Relaxed structures: Im-3m Mo(100) on Fm-3m LiF(100)

4 cells of Mo(100) on 5 of LiF(100), with [010] along [01-3]; the film is strained by −0.4% and −0.4% in the plane and +0.4% along its normal. The learned potential PET-MAD placed the film on the substrate, for up to three pairs of terminations. DFT then relaxed up to 6 Å on each side of the interface, with the rest of the substrate held and the rest of the film rigid, and the same atoms of each slab alone.

The interface (F45Li45Mo32), relaxed in r2SCAN+rVV10:
122
Lattice="2.8046 5.6093 0 -5.6093 2.8046 0 0 0 43.2" pbc="T T F"
F -1.398 1.402 6.995
F -4.202 4.207 6.995
F -1.398 4.207 6.995
F 1.407 4.207 6.995
F -1.398 7.011 6.995
Li -2.803 2.803 7.077
Li 0.001 2.803 7.077
Li -2.803 5.607 7.077
Li 0.001 5.607 7.077
Li -2.803 8.412 7.077
Li -1.398 1.404 9.011
F -5.607 2.804 9.022
F -2.802 2.804 9.022
F 0.003 2.804 9.022
Li -4.203 4.209 9.011
Li -1.398 4.209 9.011
Li 1.407 4.209 9.011
F -2.802 5.609 9.022
F 0.003 5.609 9.022
Li -1.398 7.013 9.011
Li 0 0 11.011
F -1.402 1.402 11.011
Li -2.805 2.805 11.011
Li 0 2.805 11.011
F -4.207 4.207 11.011
F -1.402 4.207 11.011
F 1.402 4.207 11.011
Li -2.805 5.609 11.011
Li 0 5.609 11.011
F -1.402 7.012 11.011
F 0 0 12.994
Li -1.402 1.402 12.994
F -2.805 2.805 12.994
F 0 2.805 12.994
Li -4.207 4.207 12.994
Li -1.402 4.207 12.994
Li 1.402 4.207 12.994
F -2.805 5.609 12.994
F 0 5.609 12.994
Li -1.402 7.012 12.994
Li 0 0 14.977
F -1.402 1.402 14.977
Li -2.805 2.805 14.977
Li 0 2.805 14.977
F -4.207 4.207 14.977
F -1.402 4.207 14.977
F 1.402 4.207 14.977
Li -2.805 5.609 14.977
Li 0 5.609 14.977
F -1.402 7.012 14.977
F 0 0 16.96
Li -1.402 1.402 16.96
F -2.805 2.805 16.96
F 0 2.805 16.96
Li -4.207 4.207 16.96
Li -1.402 4.207 16.96
Li 1.402 4.207 16.96
F -2.805 5.609 16.96
F 0 5.609 16.96
Li -1.402 7.012 16.96
Li -0.001 0 18.943
F -1.394 1.406 18.946
Li -2.807 2.793 18.949
Li 0.011 2.803 18.949
F -4.204 4.198 18.946
F -1.402 4.207 18.947
F 1.398 4.216 18.946
Li -2.817 5.611 18.949
Li 0.002 5.62 18.949
F -1.411 7.008 18.947
Li -1.371 1.4 20.949
F -2.817 2.768 20.933
F 0.036 2.792 20.933
Li -4.21 4.176 20.949
Li -1.403 4.208 20.892
F -2.841 5.622 20.933
F 0.012 5.645 20.933
Li -1.435 7.014 20.949
F 0 0 20.966
Li 1.404 4.239 20.951
F -1.403 4.207 22.729
Li -2.704 2.798 22.91
Li 0.007 2.905 22.912
Li -2.812 5.51 22.911
Li -0.1 5.618 22.912
F -1.32 1.49 23.022
F -4.12 4.124 23.022
F 1.314 4.29 23.022
F -1.486 6.924 23.022
Li 0 0 23.172
Mo -0.961 1.979 25.457
Mo -3.629 3.764 25.457
Mo 0.825 4.65 25.457
Mo -1.846 6.434 25.457
Mo -1.404 4.206 26.835
Mo 1.401 2.804 26.936
Mo 2.803 5.608 26.858
Mo -0.001 7.011 26.936
Mo -0.705 2.106 28.552
Mo -3.504 3.508 28.552
Mo 0.697 4.905 28.552
Mo -2.102 6.307 28.552
Mo 1.401 2.804 30.068
Mo -1.404 4.206 30.055
Mo 2.804 5.609 30.056
Mo -0.001 7.011 30.068
Mo -0.703 2.103 31.678
Mo -3.507 3.505 31.678
Mo 0.7 4.907 31.678
Mo -2.105 6.31 31.678
Mo 0 0.001 33.217
Mo -2.804 1.403 33.217
Mo 1.402 2.805 33.217
Mo -1.402 4.208 33.217
Mo -0.7 2.103 34.88
Mo -3.504 3.505 34.88
Mo 0.703 4.908 34.88
Mo -2.102 6.31 34.88
Mo -2.795 1.405 36.245
Mo -5.6 2.807 36.245
Mo -1.393 4.21 36.245
Mo -4.197 5.612 36.245

The strained slab of Im-3m Mo(100) alone (Mo32), relaxed in r2SCAN+rVV10:
32
Lattice="2.8046 5.6093 0 -5.6093 2.8046 0 0 0 24" pbc="T T F"
Mo -0.487 2.18 6.605
Mo -3.731 3.436 6.605
Mo 0.476 4.838 6.605
Mo -1.889 6.387 6.605
Mo -2.8 1.409 8.049
Mo -1.418 4.207 8.049
Mo -4.203 5.616 8.049
Mo 2.789 5.61 8.049
Mo -0.707 2.107 9.672
Mo -3.512 3.509 9.672
Mo 0.695 4.912 9.672
Mo -2.109 6.314 9.672
Mo -0.005 0.004 11.207
Mo -2.812 1.405 11.206
Mo 1.396 2.808 11.206
Mo -1.407 4.21 11.206
Mo -0.708 2.107 12.815
Mo -3.512 3.509 12.815
Mo 0.695 4.912 12.815
Mo -2.11 6.314 12.815
Mo -0.005 0.005 14.354
Mo -2.809 1.407 14.354
Mo 1.397 2.81 14.354
Mo -1.407 4.212 14.354
Mo -0.705 2.107 16.017
Mo -3.509 3.51 16.017
Mo 0.698 4.912 16.017
Mo -2.107 6.314 16.017
Mo -2.8 1.409 17.382
Mo -5.605 2.812 17.382
Mo -1.398 4.214 17.382
Mo -4.202 5.616 17.382
